Relaxed surfaces of NiGa3Cu12 (P63/mmc)

Miller indices refer to the conventional cell with roughly a = 10.2 Å, c = 4.2 Å. A slab's termination, or an adsorbate's site, needn't be the most stable one. Unless it was free, the lattice is the bulk crystal's, which may come from another functional.

A (0001) slab (48 Cu, 12 Ga and 4 Ni atoms), relaxed in RPBE:
64
Lattice="10.5097 0 0 -5.2549 9.1017 0 0 0 20.5695" pbc="T T F"
Ga 2.639 1.523 6.857
Ga 7.871 1.523 6.857
Ga 5.255 6.055 6.857
Cu 0 1.52 7.052
Cu 5.255 1.523 7.106
Cu -1.316 3.809 7.077
Cu 1.316 3.809 7.077
Cu 3.946 3.79 7.106
Cu 6.564 3.79 7.106
Cu -2.614 6.057 7.077
Cu 2.614 6.057 7.077
Cu -3.938 8.342 7.052
Cu -1.298 8.337 7.077
Cu 1.298 8.337 7.077
Cu 3.938 8.342 7.052
Ni 0 6.068 7.174
Cu 1.309 0.756 9.201
Cu 3.964 0.782 9.218
Cu 6.546 0.782 9.218
Cu 9.201 0.756 9.201
Ga 0 3.047 9.203
Cu 2.659 3.042 9.218
Ni 5.255 3.034 9.209
Cu 7.851 3.042 9.218
Cu -1.304 5.315 9.21
Cu 1.304 5.315 9.21
Cu 3.95 5.278 9.218
Cu 6.56 5.278 9.218
Ga -2.616 7.578 9.203
Cu 0 7.573 9.21
Ga 2.616 7.578 9.203
Cu 5.255 7.59 9.201
Cu 0 1.511 11.368
Ga 2.639 1.524 11.366
Cu 5.255 1.528 11.359
Ga 7.871 1.524 11.366
Cu -1.305 3.824 11.352
Cu 1.305 3.824 11.352
Cu 3.951 3.787 11.359
Cu 6.559 3.787 11.359
Cu -2.596 6.06 11.352
Ni 0 6.068 11.361
Cu 2.596 6.06 11.352
Ga 5.255 6.055 11.366
Cu -3.946 8.346 11.368
Cu -1.291 8.32 11.352
Cu 1.291 8.32 11.352
Cu 3.946 8.346 11.368
Ni 5.255 3.034 13.396
Cu 1.317 0.76 13.517
Cu 3.957 0.765 13.493
Cu 6.552 0.765 13.493
Cu 9.193 0.76 13.517
Cu 2.641 3.045 13.493
Cu 7.869 3.045 13.493
Cu -1.309 5.312 13.463
Cu 1.309 5.312 13.463
Cu 3.938 5.292 13.493
Cu 6.571 5.292 13.493
Cu 0 7.579 13.463
Cu 5.255 7.581 13.517
Ga 0 3.047 13.713
Ga -2.616 7.578 13.713
Ga 2.616 7.578 13.713

A (0001) slab with H added as an adsorbate (48 Cu, 12 Ga, 1 H and 4 Ni atoms), relaxed in RPBE with the first 32 atoms held:
65
Lattice="10.5097 0 0 -5.2549 9.1017 0 0 0 20.5695" pbc="T T F"
Ga 2.639 1.523 5.607
Ga 7.871 1.523 5.607
Ga 5.255 6.055 5.607
Cu 0 1.52 5.802
Cu -1.316 3.809 5.827
Cu 1.316 3.809 5.827
Cu -2.614 6.057 5.827
Cu 2.614 6.057 5.827
Cu -3.938 8.342 5.802
Cu -1.298 8.337 5.827
Cu 1.298 8.337 5.827
Cu 3.938 8.342 5.802
Cu 5.255 1.523 5.856
Cu 3.946 3.79 5.856
Cu 6.564 3.79 5.856
Ni 0 6.068 5.924
Cu 1.309 0.756 7.951
Cu 3.964 0.782 7.968
Cu 6.546 0.782 7.968
Cu 9.201 0.756 7.951
Ga 0 3.047 7.953
Cu 2.659 3.042 7.968
Ni 5.255 3.034 7.959
Cu 7.851 3.042 7.968
Cu -1.304 5.315 7.96
Cu 1.304 5.315 7.96
Cu 3.95 5.278 7.968
Cu 6.56 5.278 7.968
Ga -2.616 7.578 7.953
Cu 0 7.573 7.96
Ga 2.616 7.578 7.953
Cu 5.255 7.59 7.951
Cu 0 1.519 10.134
Ga 2.643 1.53 10.125
Cu 5.255 1.535 10.123
Ga 7.866 1.53 10.125
Cu -1.302 3.832 10.104
Cu 1.302 3.832 10.104
Cu 3.948 3.786 10.107
Cu 6.562 3.786 10.107
Cu -2.614 6.051 10.133
Ni 0 6.07 10.101
Cu 2.614 6.051 10.133
Ga 5.255 6.054 10.127
Cu -1.293 8.31 10.102
Cu 1.293 8.31 10.102
Cu -3.94 8.354 10.124
Cu 3.94 8.354 10.124
Cu 3.957 0.764 12.237
Cu 6.552 0.764 12.237
Cu 2.617 3.039 12.245
Ni 5.255 3.041 12.194
Cu 7.893 3.039 12.245
Cu -1.303 5.316 12.219
Cu 1.303 5.316 12.219
Cu 0 7.581 12.21
Cu 1.32 0.763 12.281
Cu 9.19 0.763 12.281
Cu 3.929 5.292 12.308
Cu 6.581 5.292 12.308
Cu 5.255 7.612 12.26
Ga 0 3.058 12.477
Ga -2.612 7.571 12.466
Ga 2.612 7.571 12.466
H 5.255 4.406 13.11

A (0001) slab with H added as an adsorbate (48 Cu, 12 Ga, 1 H and 4 Ni atoms), relaxed in RPBE with the first 32 atoms held:
65
Lattice="10.5097 0 0 -5.2549 9.1017 0 0 0 20.5695" pbc="T T F"
Ga 2.639 1.523 5.607
Ga 7.871 1.523 5.607
Ga 5.255 6.055 5.607
Cu 0 1.52 5.802
Cu -1.316 3.809 5.827
Cu 1.316 3.809 5.827
Cu -2.614 6.057 5.827
Cu 2.614 6.057 5.827
Cu -3.938 8.342 5.802
Cu -1.298 8.337 5.827
Cu 1.298 8.337 5.827
Cu 3.938 8.342 5.802
Cu 5.255 1.523 5.856
Cu 3.946 3.79 5.856
Cu 6.564 3.79 5.856
Ni 0 6.068 5.924
Cu 1.309 0.756 7.951
Cu 3.964 0.782 7.968
Cu 6.546 0.782 7.968
Cu 9.201 0.756 7.951
Ga 0 3.047 7.953
Cu 2.659 3.042 7.968
Ni 5.255 3.034 7.959
Cu 7.851 3.042 7.968
Cu -1.304 5.315 7.96
Cu 1.304 5.315 7.96
Cu 3.95 5.278 7.968
Cu 6.56 5.278 7.968
Ga -2.616 7.578 7.953
Cu 0 7.573 7.96
Ga 2.616 7.578 7.953
Cu 5.255 7.59 7.951
Cu 0.007 1.514 10.124
Ga 2.65 1.53 10.121
Cu 5.257 1.532 10.119
Ga 7.867 1.534 10.142
Cu -1.317 3.822 10.126
Cu 1.296 3.827 10.102
Cu 3.955 3.787 10.119
Cu 6.559 3.787 10.094
Cu -2.604 6.05 10.126
Ga 5.262 6.046 10.142
Ni -0.004 6.066 10.101
Cu 2.594 6.059 10.103
Cu -1.293 8.31 10.102
Cu 1.289 8.319 10.103
Cu 3.946 8.346 10.126
Cu -3.94 8.351 10.124
Cu 3.957 0.765 12.238
Cu 2.64 3.044 12.238
Ni 5.271 3.043 12.194
Cu -1.281 5.328 12.218
Cu 1.313 5.313 12.212
Cu 0.003 7.582 12.212
Cu 6.557 0.744 12.252
Cu 1.322 0.763 12.273
Cu 9.201 0.763 12.274
Cu 7.876 3.048 12.309
Cu 3.923 5.306 12.252
Cu 6.578 5.297 12.309
Cu 5.261 7.586 12.274
Ga -0.002 3.055 12.47
Ga -2.61 7.573 12.47
Ga 2.616 7.578 12.463
H 6.426 3.71 13.136

A (0001) slab with H added as an adsorbate (48 Cu, 12 Ga, 1 H and 4 Ni atoms), relaxed in RPBE with the first 32 atoms held:
65
Lattice="10.5097 0 0 -5.2549 9.1017 0 0 0 20.5695" pbc="T T F"
Ga 2.639 1.523 5.607
Ga 7.871 1.523 5.607
Ga 5.255 6.055 5.607
Cu 0 1.52 5.802
Cu -1.316 3.809 5.827
Cu 1.316 3.809 5.827
Cu -2.614 6.057 5.827
Cu 2.614 6.057 5.827
Cu -3.938 8.342 5.802
Cu -1.298 8.337 5.827
Cu 1.298 8.337 5.827
Cu 3.938 8.342 5.802
Cu 5.255 1.523 5.856
Cu 3.946 3.79 5.856
Cu 6.564 3.79 5.856
Ni 0 6.068 5.924
Cu 1.309 0.756 7.951
Cu 3.964 0.782 7.968
Cu 6.546 0.782 7.968
Cu 9.201 0.756 7.951
Ga 0 3.047 7.953
Cu 2.659 3.042 7.968
Ni 5.255 3.034 7.959
Cu 7.851 3.042 7.968
Cu -1.304 5.315 7.96
Cu 1.304 5.315 7.96
Cu 3.95 5.278 7.968
Cu 6.56 5.278 7.968
Ga -2.616 7.578 7.953
Cu 0 7.573 7.96
Ga 2.616 7.578 7.953
Cu 5.255 7.59 7.951
Ga 2.636 1.523 10.126
Cu 5.267 1.524 10.13
Ga 7.869 1.525 10.087
Cu -1.312 3.81 10.129
Cu 1.306 3.825 10.094
Cu 3.953 3.785 10.106
Cu 6.569 3.778 10.13
Cu -2.59 6.059 10.104
Ni 0.003 6.066 10.099
Cu 2.595 6.058 10.094
Ga 5.254 6.057 10.126
Cu -3.944 8.345 10.128
Cu -1.287 8.315 10.104
Cu 1.299 8.333 10.129
Cu -0.016 1.513 10.163
Cu 3.936 8.359 10.163
Cu 3.963 0.76 12.248
Cu 2.653 3.04 12.248
Ni 5.224 3.052 12.155
Cu -1.302 5.312 12.215
Cu 1.311 5.311 12.212
Cu 3.948 5.283 12.248
Cu 6.578 5.289 12.248
Cu 0.003 7.573 12.215
Cu 1.32 0.756 12.289
Cu 6.556 0.756 12.297
Cu 9.196 0.758 12.348
Cu 7.878 3.046 12.296
Cu 5.26 7.581 12.289
Ga 0.046 3.074 12.45
Ga 2.616 7.525 12.45
Ga -2.605 7.572 12.469
H 7.851 1.535 13.164

A (0001) slab with H added as an adsorbate (48 Cu, 12 Ga, 1 H and 4 Ni atoms), relaxed in RPBE with the first 32 atoms held:
65
Lattice="10.5097 0 0 -5.2549 9.1017 0 0 0 20.5695" pbc="T T F"
Ga 2.639 1.523 5.607
Ga 7.871 1.523 5.607
Ga 5.255 6.055 5.607
Cu 0 1.52 5.802
Cu -1.316 3.809 5.827
Cu 1.316 3.809 5.827
Cu -2.614 6.057 5.827
Cu 2.614 6.057 5.827
Cu -3.938 8.342 5.802
Cu -1.298 8.337 5.827
Cu 1.298 8.337 5.827
Cu 3.938 8.342 5.802
Cu 5.255 1.523 5.856
Cu 3.946 3.79 5.856
Cu 6.564 3.79 5.856
Ni 0 6.068 5.924
Cu 1.309 0.756 7.951
Cu 3.964 0.782 7.968
Cu 6.546 0.782 7.968
Cu 9.201 0.756 7.951
Ga 0 3.047 7.953
Cu 2.659 3.042 7.968
Ni 5.255 3.034 7.959
Cu 7.851 3.042 7.968
Cu -1.304 5.315 7.96
Cu 1.304 5.315 7.96
Cu 3.95 5.278 7.968
Cu 6.56 5.278 7.968
Ga -2.616 7.578 7.953
Cu 0 7.573 7.96
Ga 2.616 7.578 7.953
Cu 5.255 7.59 7.951
Cu 0 1.514 10.126
Ga 2.648 1.529 10.142
Cu 5.255 1.526 10.102
Ga 7.861 1.529 10.142
Cu -1.306 3.826 10.114
Cu 1.306 3.826 10.114
Cu 3.949 3.788 10.102
Cu 6.561 3.788 10.102
Ga 5.255 6.044 10.142
Cu -2.594 6.057 10.114
Ni 0 6.068 10.101
Cu 2.594 6.057 10.114
Cu -3.943 8.344 10.126
Cu -1.288 8.32 10.114
Cu 1.288 8.32 10.114
Cu 3.943 8.344 10.126
Ni 5.255 3.034 12.153
Cu -1.306 5.314 12.217
Cu 1.306 5.314 12.217
Cu 0 7.576 12.217
Cu 1.316 0.76 12.275
Cu 3.959 0.768 12.275
Cu 6.551 0.768 12.275
Cu 9.194 0.76 12.275
Cu 2.644 3.045 12.275
Cu 7.865 3.045 12.275
Cu 3.94 5.289 12.275
Cu 6.57 5.289 12.275
Cu 5.255 7.582 12.275
Ga 0 3.052 12.462
Ga -2.612 7.576 12.462
Ga 2.612 7.576 12.462
H 5.255 3.034 13.634

A (0001) slab with CH3 added as an adsorbate (1 C, 48 Cu, 12 Ga, 3 H and 4 Ni atoms), relaxed in RPBE with the first 32 atoms held:
68
Lattice="10.5097 0 0 -5.2549 9.1017 0 0 0 20.5695" pbc="T T F"
Ga 2.639 1.523 5.607
Ga 7.871 1.523 5.607
Ga 5.255 6.055 5.607
Cu 0 1.52 5.802
Cu -1.316 3.809 5.827
Cu 1.316 3.809 5.827
Cu -2.614 6.057 5.827
Cu 2.614 6.057 5.827
Cu -3.938 8.342 5.802
Cu -1.298 8.337 5.827
Cu 1.298 8.337 5.827
Cu 3.938 8.342 5.802
Cu 5.255 1.523 5.856
Cu 3.946 3.79 5.856
Cu 6.564 3.79 5.856
Ni 0 6.068 5.924
Cu 1.309 0.756 7.951
Cu 3.964 0.782 7.968
Cu 6.546 0.782 7.968
Cu 9.201 0.756 7.951
Ga 0 3.047 7.953
Cu 2.659 3.042 7.968
Ni 5.255 3.034 7.959
Cu 7.851 3.042 7.968
Cu -1.304 5.315 7.96
Cu 1.304 5.315 7.96
Cu 3.95 5.278 7.968
Cu 6.56 5.278 7.968
Ga -2.616 7.578 7.953
Cu 0 7.573 7.96
Ga 2.616 7.578 7.953
Cu 5.255 7.59 7.951
Cu 0 1.515 10.122
Ga 2.643 1.526 10.12
Cu 5.255 1.544 10.135
Ga 7.865 1.527 10.122
Cu -1.307 3.828 10.105
Cu 1.306 3.829 10.103
Cu 3.965 3.779 10.135
Cu 6.546 3.779 10.133
Ga 5.255 6.048 10.122
Cu -2.593 6.056 10.105
Ni 0 6.068 10.095
Cu 2.593 6.056 10.105
Cu -3.943 8.344 10.122
Cu -1.286 8.318 10.103
Cu 1.287 8.319 10.105
Cu 3.943 8.344 10.122
Cu 3.945 0.75 12.236
Cu 6.566 0.751 12.24
Cu 2.622 3.042 12.236
Cu 7.887 3.043 12.242
Cu -1.302 5.316 12.208
Cu 1.304 5.316 12.208
Cu 3.934 5.31 12.24
Cu 6.579 5.309 12.242
Cu 0.001 7.573 12.208
Cu 1.313 0.758 12.268
Cu 9.197 0.759 12.267
Cu 5.255 7.586 12.267
Ni 5.254 3.033 12.363
Ga 0.001 3.054 12.459
Ga -2.61 7.575 12.459
Ga 2.611 7.575 12.46
C 5.255 3.034 14.334
H 5.255 1.999 14.703
H 4.359 3.551 14.703
H 6.151 3.551 14.707
